Relaxed structures from a DFT study of SiH3I adsorbed on Si-terminated MnP-type RhSi(011) (axes b < a < c)

They can include metastable forms and reference structures, such as a clean host or a free molecule. Learned potentials proposed many of the starting structures, and made any amorphous part.

A slab (H3IRh48Si49), relaxed in rev-vdW-DF2 with the first 48 atoms held:
101
Lattice="13.2151 0 0 -5.5688 11.9845 0 0 0 25" pbc="T T F"
Si 12.645 1.027 6
Si 5.431 1.414 6
Si 7.949 4.023 6
Si 0.735 4.41 6
Si 3.253 7.019 6
Si 9.255 7.406 6
Si -1.443 10.016 6
Si 4.559 10.403 6
Rh 10.353 0.718 6.726
Rh 1.421 2.201 6.726
Rh 5.657 3.714 6.726
Rh 9.94 5.197 6.726
Rh 0.961 6.71 6.726
Rh 5.244 8.194 6.726
Rh -3.735 9.707 6.726
Rh 0.548 11.19 6.726
Rh 3.475 0.243 6.992
Rh 7.711 1.756 6.992
Rh -1.221 3.239 6.992
Rh 3.015 4.752 6.992
Rh 7.298 6.235 6.992
Rh -1.681 7.748 6.992
Rh 2.602 9.231 6.992
Rh 6.838 10.744 6.992
Si 3.701 2.543 7.718
Si 9.702 2.93 7.718
Si -0.995 5.539 7.718
Si 5.006 5.926 7.718
Si 7.524 8.535 7.718
Si 0.31 8.922 7.718
Si 2.828 11.531 7.718
Si -4.386 11.918 7.718
Si 0.161 2.173 8.795
Si 6.162 2.559 8.795
Si 8.68 5.169 8.795
Si 1.466 5.556 8.795
Si 3.984 8.165 8.795
Si -3.23 8.552 8.795
Si -0.712 11.161 8.795
Si 5.289 11.548 8.795
Rh 6.848 0.35 9.521
Rh 11.084 1.863 9.521
Rh 2.152 3.346 9.521
Rh 6.388 4.859 9.521
Rh -2.544 6.343 9.521
Rh 1.692 7.856 9.521
Rh 5.975 9.339 9.521
Rh -3.004 10.852 9.521
Rh 4.222 1.399 9.724
Rh 8.443 2.92 9.729
Rh -0.471 4.392 9.726
Rh 3.746 5.913 9.733
Rh 8.047 7.391 9.737
Rh -0.949 8.907 9.732
Rh 3.35 10.383 9.73
Rh 7.579 11.916 9.755
Si 9.12 0.705 10.471
Si 1.915 1.104 10.504
Si 4.425 3.706 10.48
Si 10.452 4.081 10.48
Si -0.262 6.696 10.482
Si 5.753 7.076 10.485
Si 8.254 9.696 10.497
Si 1.057 10.068 10.479
Si 11.686 0.775 11.622
Si -2.383 9.771 11.65
Si 5.597 0.452 11.652
Si 0.95 3.432 11.672
Si 7.012 3.796 11.662
Si 9.445 6.455 11.662
Si 2.326 6.781 11.666
Si 4.761 9.45 11.663
Rh 3.278 0.171 12.227
Rh 7.71 1.574 12.247
Rh -1.371 3.152 12.256
Rh 3.022 4.569 12.275
Rh 7.145 6.162 12.272
Rh -1.669 7.566 12.267
Rh 2.448 9.16 12.261
Rh 6.857 10.562 12.282
Rh 5.032 2.629 12.484
Rh 9.242 4.161 12.502
Rh 0.333 5.622 12.497
Rh 4.549 7.163 12.507
Rh 8.85 8.623 12.517
Rh -0.163 10.151 12.498
Rh 4.147 11.624 12.493
Rh 0.661 1.141 12.71
Si 9.929 1.947 13.023
Si -1.97 5.334 13.036
Si 0.556 7.936 13.039
Si 1.834 11.333 13.036
Si 2.783 2.341 13.146
Si 5.244 4.943 13.051
Si 6.542 8.339 13.069
Si -4.088 10.887 13.137
H -0.361 0.918 14.041
Si 1.008 1.627 14.938
H 2.461 2.407 14.869
H 0.34 2.623 15.823
I -3.861 11.656 16.33

A slab (H3IRh48Si49), relaxed in rev-vdW-DF2 with the first 48 atoms held:
101
Lattice="13.2151 0 0 -5.5688 11.9845 0 0 0 25" pbc="T T F"
Si 12.645 1.027 6
Si 5.431 1.414 6
Si 7.949 4.023 6
Si 0.735 4.41 6
Si 3.253 7.019 6
Si 9.255 7.406 6
Si -1.443 10.016 6
Si 4.559 10.403 6
Rh 10.353 0.718 6.726
Rh 1.421 2.201 6.726
Rh 5.657 3.714 6.726
Rh 9.94 5.197 6.726
Rh 0.961 6.71 6.726
Rh 5.244 8.194 6.726
Rh -3.735 9.707 6.726
Rh 0.548 11.19 6.726
Rh 3.475 0.243 6.992
Rh 7.711 1.756 6.992
Rh -1.221 3.239 6.992
Rh 3.015 4.752 6.992
Rh 7.298 6.235 6.992
Rh -1.681 7.748 6.992
Rh 2.602 9.231 6.992
Rh 6.838 10.744 6.992
Si 3.701 2.543 7.718
Si 9.702 2.93 7.718
Si -0.995 5.539 7.718
Si 5.006 5.926 7.718
Si 7.524 8.535 7.718
Si 0.31 8.922 7.718
Si 2.828 11.531 7.718
Si -4.386 11.918 7.718
Si 0.161 2.173 8.795
Si 6.162 2.559 8.795
Si 8.68 5.169 8.795
Si 1.466 5.556 8.795
Si 3.984 8.165 8.795
Si -3.23 8.552 8.795
Si -0.712 11.161 8.795
Si 5.289 11.548 8.795
Rh 6.848 0.35 9.521
Rh 11.084 1.863 9.521
Rh 2.152 3.346 9.521
Rh 6.388 4.859 9.521
Rh -2.544 6.343 9.521
Rh 1.692 7.856 9.521
Rh 5.975 9.339 9.521
Rh -3.004 10.852 9.521
Rh 4.225 1.393 9.739
Rh 8.44 2.929 9.727
Rh -0.473 4.392 9.741
Rh 8.041 7.382 9.719
Rh -0.949 8.911 9.732
Rh 3.754 5.926 9.754
Rh 3.354 10.405 9.8
Rh 7.567 11.888 9.773
Si 9.121 0.745 10.433
Si 1.944 1.079 10.483
Si 4.429 3.704 10.492
Si 10.451 4.085 10.486
Si -0.276 6.703 10.473
Si 5.754 7.088 10.474
Si 8.258 9.678 10.472
Si 1.047 10.07 10.484
Si 11.726 0.81 11.616
Si 2.301 6.763 11.635
Si 4.792 9.402 11.636
Si 5.621 0.448 11.673
Si 0.926 3.454 11.666
Si 7 3.775 11.666
Si 9.415 6.457 11.652
Si -2.382 9.788 11.667
Rh 7.726 1.55 12.238
Rh 7.102 6.154 12.198
Rh -1.705 7.572 12.248
Rh 3.328 0.157 12.288
Rh -1.383 3.159 12.281
Rh 3.019 4.567 12.284
Rh 2.492 9.088 12.387
Rh 0.722 1.153 12.489
Rh 5.026 2.628 12.505
Rh 9.225 4.158 12.495
Rh 0.302 5.629 12.489
Rh 8.796 8.637 12.482
Rh -0.134 10.131 12.512
Rh 6.748 10.575 12.453
Rh 4.146 11.582 12.519
Rh 4.528 7.162 12.555
Si 9.932 1.946 13.029
Si 2.714 2.336 13.049
Si -2.002 5.341 13.039
Si 0.519 7.914 13.045
Si 5.251 4.94 13.075
Si -4.144 10.924 13.051
Si 1.842 11.309 13.07
Si 6.562 8.262 13.326
H 3.468 8.243 13.573
Si 5.634 11.373 14.367
H 11.782 0.605 15.032
H 5.046 10.522 15.448
I 6.874 8.005 15.812

A slab (H3IRh48Si49), relaxed in rev-vdW-DF2 with the first 48 atoms held:
101
Lattice="13.2151 0 0 -5.5688 11.9845 0 0 0 25" pbc="T T F"
Si 12.645 1.027 6
Si 5.431 1.414 6
Si 7.949 4.023 6
Si 0.735 4.41 6
Si 3.253 7.019 6
Si 9.255 7.406 6
Si -1.443 10.016 6
Si 4.559 10.403 6
Rh 10.353 0.718 6.726
Rh 1.421 2.201 6.726
Rh 5.657 3.714 6.726
Rh 9.94 5.197 6.726
Rh 0.961 6.71 6.726
Rh 5.244 8.194 6.726
Rh -3.735 9.707 6.726
Rh 0.548 11.19 6.726
Rh 3.475 0.243 6.992
Rh 7.711 1.756 6.992
Rh -1.221 3.239 6.992
Rh 3.015 4.752 6.992
Rh 7.298 6.235 6.992
Rh -1.681 7.748 6.992
Rh 2.602 9.231 6.992
Rh 6.838 10.744 6.992
Si 3.701 2.543 7.718
Si 9.702 2.93 7.718
Si -0.995 5.539 7.718
Si 5.006 5.926 7.718
Si 7.524 8.535 7.718
Si 0.31 8.922 7.718
Si 2.828 11.531 7.718
Si -4.386 11.918 7.718
Si 0.161 2.173 8.795
Si 6.162 2.559 8.795
Si 8.68 5.169 8.795
Si 1.466 5.556 8.795
Si 3.984 8.165 8.795
Si -3.23 8.552 8.795
Si -0.712 11.161 8.795
Si 5.289 11.548 8.795
Rh 6.848 0.35 9.521
Rh 11.084 1.863 9.521
Rh 2.152 3.346 9.521
Rh 6.388 4.859 9.521
Rh -2.544 6.343 9.521
Rh 1.692 7.856 9.521
Rh 5.975 9.339 9.521
Rh -3.004 10.852 9.521
Rh 4.221 1.397 9.723
Rh 8.443 2.921 9.734
Rh -0.476 4.392 9.73
Rh 3.749 5.908 9.735
Rh 8.047 7.39 9.735
Rh -0.952 8.909 9.735
Rh 3.346 10.386 9.731
Rh 7.569 11.907 9.73
Si 9.128 0.71 10.483
Si 1.923 1.092 10.47
Si 4.444 3.686 10.522
Si 10.449 4.082 10.486
Si -0.265 6.7 10.489
Si 5.752 7.076 10.48
Si 8.254 9.697 10.484
Si 1.039 10.074 10.508
Si 5.627 0.488 11.631
Si 11.716 0.814 11.659
Si 0.922 3.486 11.653
Si 7.013 3.8 11.665
Si 9.452 6.473 11.665
Si 2.321 6.792 11.658
Si 4.751 9.465 11.658
Si -2.365 9.795 11.655
Rh 3.317 0.193 12.235
Rh 7.728 1.593 12.28
Rh -1.371 3.186 12.275
Rh 3.034 4.585 12.281
Rh 7.147 6.175 12.27
Rh -1.668 7.593 12.279
Rh 2.448 9.17 12.264
Rh 6.848 10.583 12.268
Rh 0.72 1.182 12.501
Rh 9.243 4.18 12.505
Rh 0.329 5.653 12.516
Rh 4.545 7.175 12.502
Rh 8.855 8.649 12.512
Rh 4.168 11.644 12.506
Rh 5.036 2.64 12.623
Rh -0.15 10.197 12.577
Si 9.955 1.969 13.049
Si 2.692 2.369 13.028
Si 6.545 8.353 13.038
Si -4.15 10.959 13.034
Si 1.885 11.345 13.015
Si 5.25 4.979 13.056
Si -1.976 5.359 13.055
Si 0.565 7.958 13.05
H 5.578 1.906 14.396
I -0.816 10.893 15.545
Si 4.865 1.395 15.654
H 3.472 1.896 15.798
H 5.684 1.721 16.857

A slab (H3IRh48Si49), relaxed in rev-vdW-DF2 with the first 48 atoms held:
101
Lattice="13.2151 0 0 -5.5688 11.9845 0 0 0 25" pbc="T T F"
Si 12.645 1.027 6
Si 5.431 1.414 6
Si 7.949 4.023 6
Si 0.735 4.41 6
Si 3.253 7.019 6
Si 9.255 7.406 6
Si -1.443 10.016 6
Si 4.559 10.403 6
Rh 10.353 0.718 6.726
Rh 1.421 2.201 6.726
Rh 5.657 3.714 6.726
Rh 9.94 5.197 6.726
Rh 0.961 6.71 6.726
Rh 5.244 8.194 6.726
Rh -3.735 9.707 6.726
Rh 0.548 11.19 6.726
Rh 3.475 0.243 6.992
Rh 7.711 1.756 6.992
Rh -1.221 3.239 6.992
Rh 3.015 4.752 6.992
Rh 7.298 6.235 6.992
Rh -1.681 7.748 6.992
Rh 2.602 9.231 6.992
Rh 6.838 10.744 6.992
Si 3.701 2.543 7.718
Si 9.702 2.93 7.718
Si -0.995 5.539 7.718
Si 5.006 5.926 7.718
Si 7.524 8.535 7.718
Si 0.31 8.922 7.718
Si 2.828 11.531 7.718
Si -4.386 11.918 7.718
Si 0.161 2.173 8.795
Si 6.162 2.559 8.795
Si 8.68 5.169 8.795
Si 1.466 5.556 8.795
Si 3.984 8.165 8.795
Si -3.23 8.552 8.795
Si -0.712 11.161 8.795
Si 5.289 11.548 8.795
Rh 6.848 0.35 9.521
Rh 11.084 1.863 9.521
Rh 2.152 3.346 9.521
Rh 6.388 4.859 9.521
Rh -2.544 6.343 9.521
Rh 1.692 7.856 9.521
Rh 5.975 9.339 9.521
Rh -3.004 10.852 9.521
Rh 4.223 1.395 9.729
Rh 8.444 2.918 9.73
Rh -0.476 4.39 9.731
Rh 3.746 5.915 9.722
Rh 8.038 7.388 9.734
Rh -0.947 8.909 9.733
Rh 3.352 10.386 9.729
Rh 7.57 11.91 9.734
Si 9.128 0.709 10.486
Si 1.929 1.086 10.483
Si 4.441 3.703 10.47
Si 10.447 4.082 10.487
Si -0.26 6.686 10.504
Si 5.727 7.08 10.527
Si 8.253 9.695 10.482
Si 1.057 10.078 10.479
Si 2.335 6.808 11.643
Si 5.631 0.486 11.659
Si 11.717 0.812 11.666
Si 0.927 3.485 11.657
Si 7.03 3.806 11.655
Si 9.443 6.469 11.658
Si 4.756 9.462 11.664
Si -2.373 9.796 11.661
Rh 3.035 4.59 12.232
Rh 3.326 0.186 12.265
Rh 7.727 1.599 12.272
Rh -1.364 3.188 12.274
Rh 7.143 6.181 12.28
Rh -1.668 7.584 12.272
Rh 2.452 9.188 12.263
Rh 6.85 10.582 12.272
Rh 0.727 1.19 12.51
Rh 5.03 2.654 12.502
Rh 9.248 4.178 12.513
Rh 8.854 8.646 12.506
Rh -0.15 10.187 12.504
Rh 4.157 11.644 12.508
Rh 0.351 5.662 12.577
Rh 4.536 7.182 12.615
Si 2.73 2.361 13.03
Si 5.269 4.947 13.034
Si -1.978 5.362 13.049
Si 0.545 7.991 13.006
Si -4.137 10.956 13.04
Si 9.954 1.966 13.05
Si 6.564 8.355 13.057
Si 1.851 11.359 13.05
H 0.89 5.371 14.625
I 3.479 7.183 15.565
Si 1.832 5.333 15.814
H 2.567 4.043 15.889
H 1.1 5.63 17.077

A slab (H3IRh48Si49), relaxed in rev-vdW-DF2 with the first 48 atoms held:
101
Lattice="13.2151 0 0 -5.5688 11.9845 0 0 0 25" pbc="T T F"
Si 12.645 1.027 6
Si 5.431 1.414 6
Si 7.949 4.023 6
Si 0.735 4.41 6
Si 3.253 7.019 6
Si 9.255 7.406 6
Si -1.443 10.016 6
Si 4.559 10.403 6
Rh 10.353 0.718 6.726
Rh 1.421 2.201 6.726
Rh 5.657 3.714 6.726
Rh 9.94 5.197 6.726
Rh 0.961 6.71 6.726
Rh 5.244 8.194 6.726
Rh -3.735 9.707 6.726
Rh 0.548 11.19 6.726
Rh 3.475 0.243 6.992
Rh 7.711 1.756 6.992
Rh -1.221 3.239 6.992
Rh 3.015 4.752 6.992
Rh 7.298 6.235 6.992
Rh -1.681 7.748 6.992
Rh 2.602 9.231 6.992
Rh 6.838 10.744 6.992
Si 3.701 2.543 7.718
Si 9.702 2.93 7.718
Si -0.995 5.539 7.718
Si 5.006 5.926 7.718
Si 7.524 8.535 7.718
Si 0.31 8.922 7.718
Si 2.828 11.531 7.718
Si -4.386 11.918 7.718
Si 0.161 2.173 8.795
Si 6.162 2.559 8.795
Si 8.68 5.169 8.795
Si 1.466 5.556 8.795
Si 3.984 8.165 8.795
Si -3.23 8.552 8.795
Si -0.712 11.161 8.795
Si 5.289 11.548 8.795
Rh 6.848 0.35 9.521
Rh 11.084 1.863 9.521
Rh 2.152 3.346 9.521
Rh 6.388 4.859 9.521
Rh -2.544 6.343 9.521
Rh 1.692 7.856 9.521
Rh 5.975 9.339 9.521
Rh -3.004 10.852 9.521
Rh 8.44 2.912 9.746
Rh -0.478 4.389 9.732
Rh 3.75 5.918 9.726
Rh 8.044 7.387 9.73
Rh -0.949 8.918 9.738
Rh 3.348 10.382 9.729
Rh 7.574 11.91 9.738
Rh 4.232 1.415 9.771
Si 9.137 0.702 10.469
Si 1.935 1.068 10.51
Si 4.445 3.716 10.49
Si 10.447 4.082 10.478
Si -0.27 6.699 10.48
Si 5.756 7.072 10.485
Si 8.254 9.697 10.485
Si 1.059 10.062 10.472
Si 5.588 0.425 11.615
Si 0.909 3.459 11.647
Si 6.964 3.815 11.648
Si 11.703 0.799 11.661
Si 9.429 6.466 11.663
Si 2.313 6.757 11.656
Si 4.743 9.452 11.664
Si -2.398 9.803 11.667
Rh 3.043 4.539 12.242
Rh 2.439 9.141 12.245
Rh 7.653 1.586 12.307
Rh -1.389 3.169 12.267
Rh 7.131 6.164 12.27
Rh -1.683 7.578 12.263
Rh 6.83 10.574 12.268
Rh 3.313 0.164 12.352
Rh 0.707 1.166 12.523
Rh 9.215 4.162 12.48
Rh 0.317 5.625 12.5
Rh 4.528 7.151 12.491
Rh 8.832 8.64 12.505
Rh -0.16 10.152 12.497
Rh 4.124 11.636 12.499
Rh 5.015 2.579 12.679
Si 9.924 1.956 13.028
Si -1.998 5.344 13.031
Si 0.548 7.93 13.037
Si 6.528 8.331 13.046
Si 1.841 11.301 13.031
Si 2.661 2.364 13.07
Si -4.158 10.934 13.086
Si 5.234 4.982 13.188
H 6.449 1.992 13.549
Si 4.646 2.274 14.987
H 3.272 2.413 15.604
H 5.345 1.224 15.792
I 5.611 4.516 15.947

A slab (H3IRh48Si49), relaxed in rev-vdW-DF2 with the first 48 atoms held:
101
Lattice="13.2151 0 0 -5.5688 11.9845 0 0 0 25" pbc="T T F"
Si 12.645 1.027 6
Si 5.431 1.414 6
Si 7.949 4.023 6
Si 0.735 4.41 6
Si 3.253 7.019 6
Si 9.255 7.406 6
Si -1.443 10.016 6
Si 4.559 10.403 6
Rh 10.353 0.718 6.726
Rh 1.421 2.201 6.726
Rh 5.657 3.714 6.726
Rh 9.94 5.197 6.726
Rh 0.961 6.71 6.726
Rh 5.244 8.194 6.726
Rh -3.735 9.707 6.726
Rh 0.548 11.19 6.726
Rh 3.475 0.243 6.992
Rh 7.711 1.756 6.992
Rh -1.221 3.239 6.992
Rh 3.015 4.752 6.992
Rh 7.298 6.235 6.992
Rh -1.681 7.748 6.992
Rh 2.602 9.231 6.992
Rh 6.838 10.744 6.992
Si 3.701 2.543 7.718
Si 9.702 2.93 7.718
Si -0.995 5.539 7.718
Si 5.006 5.926 7.718
Si 7.524 8.535 7.718
Si 0.31 8.922 7.718
Si 2.828 11.531 7.718
Si -4.386 11.918 7.718
Si 0.161 2.173 8.795
Si 6.162 2.559 8.795
Si 8.68 5.169 8.795
Si 1.466 5.556 8.795
Si 3.984 8.165 8.795
Si -3.23 8.552 8.795
Si -0.712 11.161 8.795
Si 5.289 11.548 8.795
Rh 6.848 0.35 9.521
Rh 11.084 1.863 9.521
Rh 2.152 3.346 9.521
Rh 6.388 4.859 9.521
Rh -2.544 6.343 9.521
Rh 1.692 7.856 9.521
Rh 5.975 9.339 9.521
Rh -3.004 10.852 9.521
Rh 4.224 1.4 9.731
Rh 8.45 2.926 9.737
Rh 3.748 5.918 9.727
Rh 8.038 7.388 9.731
Rh -0.946 8.904 9.738
Rh 3.353 10.394 9.748
Rh 7.569 11.915 9.73
Rh -0.496 4.368 9.797
Si 9.114 0.72 10.478
Si 1.938 1.086 10.461
Si 4.429 3.712 10.489
Si 10.44 4.079 10.516
Si -0.25 6.679 10.55
Si 5.75 7.077 10.486
Si 8.248 9.699 10.486
Si 1.054 10.074 10.477
Si 11.693 0.814 11.63
Si 0.956 3.492 11.621
Si 9.425 6.482 11.617
Si 5.599 0.485 11.661
Si 7.011 3.815 11.666
Si 2.308 6.801 11.657
Si 4.751 9.466 11.67
Si -2.392 9.799 11.653
Rh 3.296 0.181 12.256
Rh 7.685 1.603 12.269
Rh 3.018 4.609 12.257
Rh 7.147 6.171 12.278
Rh -1.674 7.594 12.283
Rh 2.443 9.174 12.281
Rh 6.837 10.585 12.273
Rh 0.707 1.169 12.45
Rh 5.001 2.654 12.512
Rh 9.265 4.17 12.542
Rh 4.541 7.17 12.501
Rh 8.841 8.646 12.508
Rh -0.167 10.179 12.496
Rh 4.138 11.658 12.506
Rh -1.281 3.158 12.593
Rh 0.328 5.629 12.783
Si 0.54 8.001 13.041
Si 6.534 8.35 13.05
Si 1.826 11.353 13.035
Si 9.867 1.956 13.059
Si 2.712 2.356 13.101
Si 5.238 4.956 13.063
Si -4.149 10.956 13.06
Si -2.126 5.496 13.163
H -1.043 2.446 14.063
H 0.775 5.503 14.45
Si -0.188 4.083 14.538
I 1.712 2.74 15.722
H -1.018 4.354 15.751
